Relaxed structures: Fd-3m ZrW2(111) on P-3m1 Ge2Sb2Te5(0001)

4 cells of ZrW2(111) on 7 of Ge2Sb2Te5(0001), with [1-10] along [5-4-10]; the film is strained by +4.4% and +4.4% in the plane and −3.0% along its normal. The learned potential PET-MAD placed the film on the substrate, for up to three pairs of terminations. DFT then relaxed up to 6 Å on each side of the interface, with the rest of the substrate held and the rest of the film rigid, and the same atoms of each slab alone.

The interface (28 Ge, 28 Sb, 70 Te, 48 W and 24 Zr atoms), relaxed in r2SCAN+rVV10:
198
Lattice="-2.1216 11.0243 0 -8.4865 -7.3495 0 0 0 60.48" pbc="T T F"
Te -8.483 -2.448 7.396
Te -4.24 -2.448 7.396
Te -6.362 1.227 7.396
Te -2.118 1.227 7.396
Te -8.483 4.902 7.396
Te -4.24 4.902 7.396
Te -2.118 8.577 7.396
Sb -8.481 -7.346 9.102
Sb -6.359 -3.671 9.102
Sb -8.481 0.004 9.102
Sb -4.238 0.004 9.102
Sb -6.359 3.679 9.102
Sb -2.116 3.679 9.102
Sb -4.238 7.353 9.102
Te -8.485 -4.897 11.118
Te -6.363 -1.223 11.118
Te -2.12 -1.223 11.118
Te -8.485 2.452 11.118
Te -4.241 2.452 11.118
Te -6.363 6.127 11.118
Te -2.12 6.127 11.118
Ge -8.486 -2.45 12.777
Ge -4.243 -2.45 12.777
Ge -6.365 1.225 12.777
Ge -2.122 1.225 12.777
Ge -8.486 4.9 12.777
Ge -4.243 4.9 12.777
Ge -2.122 8.575 12.777
Te -6.365 -3.675 14.496
Te -8.486 0 14.496
Te -4.243 0 14.496
Te 0 0 14.496
Te -6.365 3.675 14.496
Te -2.122 3.675 14.496
Te -4.243 7.349 14.496
Ge -8.486 -4.9 16.215
Ge -6.365 -1.225 16.215
Ge -2.122 -1.225 16.215
Ge -8.486 2.45 16.215
Ge -4.243 2.45 16.215
Ge -6.365 6.125 16.215
Ge -2.122 6.125 16.215
Te -8.486 -2.45 17.874
Te -4.243 -2.45 17.874
Te -6.365 1.225 17.874
Te -2.122 1.225 17.874
Te -8.486 4.9 17.874
Te -4.243 4.9 17.874
Te -2.122 8.575 17.874
Sb -6.365 -3.675 19.904
Sb -8.486 0 19.904
Sb -4.243 0 19.904
Sb 0 0 19.904
Sb -6.365 3.675 19.904
Sb -2.122 3.675 19.904
Sb -4.243 7.349 19.904
Te -8.486 -4.9 21.606
Te -6.365 -1.225 21.606
Te -2.122 -1.225 21.606
Te -8.486 2.45 21.606
Te -4.243 2.45 21.606
Te -6.365 6.125 21.606
Te -2.122 6.125 21.606
Te -8.486 -2.45 24.717
Te -4.243 -2.45 24.717
Te -6.365 1.225 24.717
Te -2.122 1.225 24.717
Te -8.486 4.9 24.717
Te -4.243 4.9 24.717
Te -2.122 8.575 24.717
Sb -6.365 -3.675 26.419
Sb -8.486 0 26.419
Sb -4.243 0 26.419
Sb 0 0 26.419
Sb -6.365 3.675 26.419
Sb -2.122 3.675 26.419
Sb -4.243 7.349 26.419
Te -8.486 -4.9 28.449
Te -6.365 -1.225 28.449
Te -2.122 -1.225 28.449
Te -8.486 2.45 28.449
Te -4.243 2.45 28.449
Te -6.365 6.125 28.449
Te -2.122 6.125 28.449
Ge -8.486 -2.45 30.108
Ge -4.243 -2.45 30.108
Ge -6.365 1.225 30.108
Ge -2.122 1.225 30.108
Ge -8.486 4.9 30.108
Ge -4.243 4.9 30.108
Ge -2.122 8.575 30.108
Te -6.365 -3.675 31.827
Te -8.486 0 31.827
Te -4.243 0 31.827
Te 0 0 31.827
Te -6.365 3.675 31.827
Te -2.122 3.675 31.827
Te -4.243 7.349 31.827
Ge -8.486 -4.9 33.545
Ge -6.365 -1.225 33.545
Ge -2.122 -1.225 33.545
Ge -8.486 2.45 33.545
Ge -4.243 2.45 33.545
Ge -6.365 6.125 33.545
Ge -2.122 6.125 33.545
Te -8.467 -2.476 35.074
Te -6.307 1.346 35.115
Te -4.291 4.922 35.15
Te -4.309 -2.402 35.18
Te -2.071 1.206 35.21
Te -2.041 8.567 35.198
Te -8.476 4.923 35.299
Sb -0.22 -0.172 36.914
Sb -4.751 -0.207 36.965
Sb -3.155 6.321 37.291
Sb -8.101 -2.999 37.825
Sb -5.841 -4.737 38.027
Sb -7.464 -0.227 38.187
Sb -2.395 3.659 38.211
Te -2.229 -1.733 38.338
Te -4.281 1.151 40.342
Te -8.761 2.676 40.31
Te -5.16 5.809 40.317
Te -5.355 -2.381 40.411
Te -0.634 1.655 40.416
Te -1.605 6.631 40.462
Zr -8.175 5.647 41.097
Zr -3.933 9.358 41.147
Zr -7.112 0.114 41.169
Zr -2.852 3.806 41.18
W -2.378 0.996 42.647
W -5.987 7.502 42.625
W -4.401 -0.747 42.676
W -9.808 1.133 42.653
W -7.588 2.913 42.727
W -10.31 3.745 42.66
W -5.552 4.675 42.732
W -3.477 6.624 42.671
W -8.673 -4.375 42.751
W -6.675 -2.648 42.754
W -9.172 -1.774 42.779
W -5.048 2.021 42.754
Zr -8.18 5.652 44.25
Zr -7.125 0.142 44.263
Zr -2.882 3.812 44.259
Zr -3.945 9.331 44.257
W -4.987 -2.309 44.772
W -0.761 1.357 44.771
W -1.828 6.89 44.767
W -6.065 3.212 44.855
Zr -3.924 0.733 45.317
Zr -9.274 2.59 45.307
Zr -4.995 6.295 45.307
Zr -8.181 -2.924 45.366
W -7.652 -5.672 46.918
W -5.532 -3.833 46.916
W -3.408 -1.998 46.918
W -6.064 -1.079 46.917
W -8.712 -0.16 46.918
W -1.289 -0.159 46.916
W -6.593 1.679 46.916
W -1.821 2.596 46.917
W -4.469 3.514 46.918
W -7.125 4.433 46.917
W -2.35 5.354 46.916
W -2.881 8.108 46.917
Zr -8.181 -2.919 48.528
Zr -3.938 0.756 48.528
Zr -9.242 2.593 48.528
Zr -4.999 6.268 48.528
W -7.121 0.147 49.048
W -2.878 3.821 49.048
W -8.182 5.659 49.048
W -3.939 9.334 49.048
Zr -5 -2.305 49.586
Zr -0.756 1.37 49.586
Zr -6.061 3.207 49.586
Zr -1.817 6.882 49.586
W -7.116 -4.147 51.205
W -7.651 -1.377 51.209
W -2.873 -0.472 51.205
W -5.537 0.453 51.209
W -8.177 1.365 51.205
W -3.407 2.298 51.209
W -8.711 4.135 51.209
W -1.294 4.128 51.209
W -3.934 5.04 51.205
W -6.598 5.965 51.209
W -4.468 7.81 51.209
W -2.354 9.64 51.209
Zr -5.002 -2.296 52.6
Zr -0.758 1.379 52.6
Zr -6.062 3.216 52.6
Zr -1.819 6.891 52.6
W -8.184 -2.915 53.098
W -3.941 0.76 53.098
W -9.245 2.597 53.098
W -5.002 6.272 53.098

The strained slab of Fd-3m ZrW2(111) alone (48 W and 24 Zr atoms), relaxed in r2SCAN+rVV10:
72
Lattice="-2.1216 11.0243 0 -8.4865 -7.3495 0 0 0 25.6" pbc="T T F"
Zr -7.119 0.188 6.917
Zr -2.876 3.863 6.917
Zr -8.18 5.7 6.917
Zr -3.937 9.375 6.917
W -8.7 -4.378 8.258
W -6.642 -2.603 8.277
W -9.219 -1.71 8.278
W -4.457 -0.703 8.258
W -9.761 1.134 8.258
W -2.398 1.072 8.277
W -4.976 1.964 8.278
W -7.703 2.909 8.277
W -10.28 3.802 8.278
W -5.518 4.809 8.258
W -3.459 6.584 8.277
W -6.037 7.477 8.278
Zr -7.126 0.164 9.871
Zr -2.883 3.839 9.871
Zr -8.187 5.677 9.871
Zr -3.944 9.351 9.871
W -5.006 -2.291 10.334
W -0.763 1.384 10.334
W -6.067 3.221 10.334
W -1.824 6.896 10.334
Zr -8.191 -2.908 10.898
Zr -3.947 0.766 10.898
Zr -9.252 2.604 10.898
Zr -5.008 6.279 10.898
W -7.656 -5.659 12.481
W -5.537 -3.82 12.48
W -3.413 -1.984 12.481
W -6.068 -1.065 12.481
W -8.717 -0.147 12.481
W -1.293 -0.145 12.48
W -6.597 1.692 12.48
W -1.825 2.609 12.481
W -4.474 3.528 12.481
W -7.129 4.447 12.481
W -2.354 5.367 12.48
W -2.886 8.121 12.481
Zr -8.186 -2.906 14.091
Zr -3.942 0.769 14.091
Zr -9.246 2.606 14.091
Zr -5.003 6.281 14.091
W -7.126 0.16 14.611
W -2.882 3.835 14.611
W -8.187 5.672 14.611
W -3.943 9.347 14.611
Zr -5.004 -2.291 15.149
Zr -0.761 1.383 15.149
Zr -6.065 3.221 15.149
Zr -1.822 6.896 15.149
W -7.12 -4.134 16.768
W -7.655 -1.364 16.772
W -2.877 -0.459 16.768
W -5.541 0.467 16.772
W -8.181 1.379 16.768
W -3.412 2.311 16.772
W -8.716 4.149 16.772
W -1.298 4.141 16.772
W -3.938 5.053 16.768
W -6.602 5.979 16.772
W -4.473 7.823 16.772
W -2.359 9.653 16.772
Zr -5.006 -2.283 18.163
Zr -0.763 1.392 18.163
Zr -6.067 3.229 18.163
Zr -1.824 6.904 18.163
W -8.189 -2.902 18.662
W -3.945 0.773 18.662
W -9.249 2.611 18.662
W -5.006 6.285 18.662

The strained slab of Fd-3m ZrW2(111) alone (48 W and 24 Zr atoms), relaxed in r2SCAN+rVV10:
72
Lattice="-2.1216 11.0243 0 -8.4865 -7.3495 0 0 0 24" pbc="T T F"
W -6.239 -3.921 6.625
W -8.777 -3.042 6.623
W -6.753 -1.297 6.624
W -1.995 -0.245 6.625
W -4.533 0.633 6.623
W -7.3 1.592 6.624
W -2.509 2.379 6.623
W -9.837 2.47 6.623
W -7.814 4.216 6.624
W -3.055 5.266 6.624
W -5.593 6.144 6.623
W -3.57 7.891 6.624
Zr -8.316 -5.813 8.004
Zr -4.073 -2.139 8.004
Zr -9.377 -0.301 8.004
Zr -5.133 3.374 8.004
W -6.192 0.315 8.592
W -1.949 3.99 8.593
W -7.253 5.827 8.592
W -3.01 9.502 8.592
Zr -7.254 -2.749 9.15
Zr -3.011 0.926 9.15
Zr -8.315 2.764 9.15
Zr -4.071 6.438 9.15
W -6.724 -5.506 10.731
W -4.6 -3.661 10.729
W -2.48 -1.831 10.731
W -5.132 -0.913 10.731
W -7.785 0.007 10.731
W -0.356 0.013 10.729
W -5.66 1.851 10.729
W -0.889 2.762 10.731
W -3.541 3.681 10.731
W -6.193 4.599 10.731
W -1.417 5.526 10.729
W -1.95 8.274 10.731
Zr -7.253 -2.745 12.336
Zr -3.01 0.93 12.336
Zr -8.314 2.767 12.336
Zr -4.071 6.442 12.336
W -8.312 -5.807 12.85
W -4.069 -2.132 12.85
W -9.373 -0.295 12.85
W -5.13 3.38 12.85
Zr -6.191 0.316 13.373
Zr -1.947 3.991 13.373
Zr -7.251 5.828 13.373
Zr -3.008 9.503 13.373
W -7.78 -4.277 15.001
W -5.657 -2.438 15.003
W -8.309 -1.519 15.001
W -3.537 -0.603 15.001
W -8.841 1.235 15.001
W -1.414 1.237 15.003
W -4.066 2.155 15.001
W -6.718 3.075 15.003
W -9.37 3.993 15.001
W -4.598 4.91 15.001
W -2.474 6.749 15.003
W -5.127 7.668 15.001
Zr -6.183 0.314 16.483
Zr -1.94 3.989 16.483
Zr -7.244 5.826 16.483
Zr -3.001 9.501 16.483
W -7.251 -2.741 16.954
W -3.008 0.934 16.954
W -8.312 2.771 16.954
W -4.069 6.446 16.954
Zr -8.31 -5.803 17.416
Zr -4.067 -2.128 17.416
Zr -9.371 -0.291 17.416
Zr -5.128 3.384 17.416

The interface (28 Ge, 28 Sb, 70 Te, 48 W and 24 Zr atoms), relaxed in r2SCAN+rVV10:
198
Lattice="-2.1216 11.0243 0 -8.4865 -7.3495 0 0 0 60.48" pbc="T T F"
Te -8.483 -2.448 7.835
Te -4.24 -2.448 7.835
Te -6.362 1.227 7.835
Te -2.118 1.227 7.835
Te -8.483 4.902 7.835
Te -4.24 4.902 7.835
Te -2.118 8.577 7.835
Sb -8.481 -7.346 9.541
Sb -6.359 -3.671 9.541
Sb -8.481 0.004 9.541
Sb -4.238 0.004 9.541
Sb -6.359 3.679 9.541
Sb -2.116 3.679 9.541
Sb -4.238 7.353 9.541
Te -8.485 -4.897 11.557
Te -6.363 -1.223 11.557
Te -2.12 -1.223 11.557
Te -8.485 2.452 11.557
Te -4.241 2.452 11.557
Te -6.363 6.127 11.557
Te -2.12 6.127 11.557
Ge -8.486 -2.45 13.216
Ge -4.243 -2.45 13.216
Ge -6.365 1.225 13.216
Ge -2.122 1.225 13.216
Ge -8.486 4.9 13.216
Ge -4.243 4.9 13.216
Ge -2.122 8.575 13.216
Te -6.365 -3.675 14.935
Te -8.486 0 14.935
Te -4.243 0 14.935
Te 0 0 14.935
Te -6.365 3.675 14.935
Te -2.122 3.675 14.935
Te -4.243 7.349 14.935
Ge -8.486 -4.9 16.654
Ge -6.365 -1.225 16.654
Ge -2.122 -1.225 16.654
Ge -8.486 2.45 16.654
Ge -4.243 2.45 16.654
Ge -6.365 6.125 16.654
Ge -2.122 6.125 16.654
Te -8.486 -2.45 18.313
Te -4.243 -2.45 18.313
Te -6.365 1.225 18.313
Te -2.122 1.225 18.313
Te -8.486 4.9 18.313
Te -4.243 4.9 18.313
Te -2.122 8.575 18.313
Sb -6.365 -3.675 20.343
Sb -8.486 0 20.343
Sb -4.243 0 20.343
Sb 0 0 20.343
Sb -6.365 3.675 20.343
Sb -2.122 3.675 20.343
Sb -4.243 7.349 20.343
Te -8.486 -4.9 22.045
Te -6.365 -1.225 22.045
Te -2.122 -1.225 22.045
Te -8.486 2.45 22.045
Te -4.243 2.45 22.045
Te -6.365 6.125 22.045
Te -2.122 6.125 22.045
Te -8.486 -2.45 25.156
Te -4.243 -2.45 25.156
Te -6.365 1.225 25.156
Te -2.122 1.225 25.156
Te -8.486 4.9 25.156
Te -4.243 4.9 25.156
Te -2.122 8.575 25.156
Sb -6.365 -3.675 26.858
Sb -8.486 0 26.858
Sb -4.243 0 26.858
Sb 0 0 26.858
Sb -6.365 3.675 26.858
Sb -2.122 3.675 26.858
Sb -4.243 7.349 26.858
Te -8.486 -4.9 28.888
Te -6.365 -1.225 28.888
Te -2.122 -1.225 28.888
Te -8.486 2.45 28.888
Te -4.243 2.45 28.888
Te -6.365 6.125 28.888
Te -2.122 6.125 28.888
Ge -8.486 -2.45 30.547
Ge -4.243 -2.45 30.547
Ge -6.365 1.225 30.547
Ge -2.122 1.225 30.547
Ge -8.486 4.9 30.547
Ge -4.243 4.9 30.547
Ge -2.122 8.575 30.547
Te -6.365 -3.675 32.266
Te -8.486 0 32.266
Te -4.243 0 32.266
Te 0 0 32.266
Te -6.365 3.675 32.266
Te -2.122 3.675 32.266
Te -4.243 7.349 32.266
Ge -8.486 -4.9 33.984
Ge -6.365 -1.225 33.984
Ge -2.122 -1.225 33.984
Ge -8.486 2.45 33.984
Ge -4.243 2.45 33.984
Ge -6.365 6.125 33.984
Ge -2.122 6.125 33.984
Te -2.114 8.615 35.305
Te -8.42 4.937 35.641
Te -8.556 -2.486 35.654
Te -4.324 -2.498 35.694
Te -6.319 1.281 35.652
Te -4.217 4.876 35.818
Te -2.204 1.159 35.869
Sb -4.478 -0.038 37.54
Sb -9.023 0.313 37.564
Sb -2.059 3.56 37.634
Sb -6.361 -3.73 37.693
Sb -6.209 3.834 37.666
Sb -10.331 2.953 37.786
Sb -3.248 7.945 38.502
Te -6.284 6.261 39.488
Te -7.383 -1.429 39.596
Te -4.338 2.266 39.555
Te -8.059 -5.109 40.065
Te -3.158 -1.393 40.301
Te -8.697 2.561 40.31
Te -2.479 5.433 40.292
Zr -2.728 8.271 41.609
Zr -1.798 2.785 41.748
Zr -5.823 -0.824 41.82
Zr -7.034 4.609 41.76
W -8.113 -7.004 42.13
W -5.899 7.649 42.134
W -9.036 -1.493 42.153
W -4.916 2.193 42.249
Zr -7.017 -3.929 42.704
Zr -2.686 -0.259 42.843
Zr -8.025 1.498 42.836
Zr -3.866 5.262 42.789
W -4.835 -2.145 44.245
W -7.476 -1.208 44.248
W -0.628 1.585 44.23
W -3.279 2.496 44.247
W -8.615 4.32 44.237
W -1.148 4.336 44.22
W -6.498 6.15 44.227
W -1.678 7.057 44.206
W -4.334 7.989 44.203
W -2.196 9.818 44.222
W -5.368 0.644 44.282
W -5.949 3.411 44.257
Zr -6.987 -3.951 45.84
Zr -3.801 5.249 45.85
Zr -2.721 -0.279 45.871
Zr -8.048 1.561 45.868
W -5.914 -0.9 46.376
W -1.677 2.795 46.367
W -6.994 4.633 46.37
W -2.739 8.295 46.353
Zr -9.104 -1.502 46.871
Zr -4.861 2.172 46.871
Zr -10.165 4.01 46.871
Zr -5.922 7.684 46.871
W -8.568 -4.257 48.495
W -6.452 -2.423 48.495
W -4.325 -0.583 48.495
W -6.982 0.335 48.496
W -9.629 1.255 48.495
W -2.209 1.252 48.495
W -7.513 3.089 48.495
W -2.739 4.01 48.496
W -5.386 4.93 48.495
W -8.043 5.847 48.496
W -3.27 6.764 48.495
W -3.8 9.522 48.496
Zr -9.102 -1.505 50.107
Zr -4.859 2.17 50.107
Zr -10.163 4.007 50.107
Zr -5.919 7.682 50.107
W -6.982 -3.952 50.625
W -2.738 -0.277 50.625
W -8.043 1.56 50.625
W -3.799 5.235 50.625
Zr -5.92 -0.89 51.236
Zr -1.677 2.784 51.236
Zr -6.981 4.622 51.236
Zr -2.738 8.296 51.236
W -7.523 -5.532 52.63
W -5.343 -3.647 52.633
W -8.078 -2.696 52.63
W -3.28 -1.857 52.63
W -8.584 -0.02 52.63
W -1.1 0.028 52.633
W -3.834 0.979 52.63
W -6.404 1.865 52.633
W -9.138 2.816 52.63
W -4.341 3.655 52.63
W -2.16 5.54 52.633
W -4.895 6.491 52.63

The strained slab of Fd-3m ZrW2(111) alone (48 W and 24 Zr atoms), relaxed in r2SCAN+rVV10:
72
Lattice="-2.1216 11.0243 0 -8.4865 -7.3495 0 0 0 24" pbc="T T F"
Zr -5.937 -0.886 6.615
Zr -1.694 2.788 6.615
Zr -6.998 4.626 6.615
Zr -2.755 8.3 6.615
W -9.123 -1.508 7.088
W -4.88 2.167 7.088
W -10.184 4.004 7.088
W -5.94 7.679 7.088
Zr -7 -3.955 7.556
Zr -2.757 -0.28 7.556
Zr -8.061 1.557 7.556
Zr -3.818 5.232 7.556
W -4.883 -2.115 9.035
W -7.525 -1.2 9.035
W -5.411 0.633 9.038
W -0.64 1.56 9.035
W -3.282 2.475 9.035
W -5.944 3.397 9.035
W -8.586 4.313 9.035
W -1.168 4.308 9.038
W -6.472 6.145 9.038
W -1.701 7.072 9.035
W -4.343 7.988 9.035
W -2.229 9.82 9.038
Zr -6.999 -3.951 10.642
Zr -2.756 -0.277 10.642
Zr -8.06 1.561 10.642
Zr -3.817 5.236 10.642
W -5.938 -0.89 11.154
W -1.695 2.785 11.154
W -6.999 4.622 11.154
W -2.756 8.297 11.154
Zr -9.123 -1.505 11.655
Zr -4.88 2.17 11.655
Zr -10.184 4.007 11.655
Zr -5.941 7.682 11.655
W -8.587 -4.26 13.278
W -6.471 -2.426 13.278
W -4.344 -0.585 13.278
W -7.001 0.332 13.279
W -2.228 1.249 13.278
W -9.648 1.252 13.278
W -7.532 3.087 13.278
W -2.758 4.007 13.279
W -5.405 4.927 13.278
W -8.062 5.844 13.279
W -3.289 6.761 13.278
W -3.819 9.519 13.279
Zr -9.121 -1.508 14.891
Zr -4.878 2.167 14.891
Zr -10.182 4.005 14.891
Zr -5.939 7.679 14.891
W -7.001 -3.955 15.408
W -2.758 -0.28 15.408
W -8.062 1.557 15.408
W -3.819 5.232 15.408
Zr -5.94 -0.893 16.02
Zr -1.696 2.782 16.02
Zr -7 4.619 16.02
Zr -2.757 8.294 16.02
W -7.543 -5.535 17.414
W -5.362 -3.65 17.417
W -8.097 -2.699 17.414
W -3.299 -1.86 17.414
W -8.604 -0.022 17.414
W -1.119 0.025 17.417
W -3.854 0.976 17.414
W -6.423 1.862 17.417
W -9.158 2.814 17.414
W -4.36 3.652 17.414
W -2.18 5.537 17.417
W -4.914 6.488 17.414
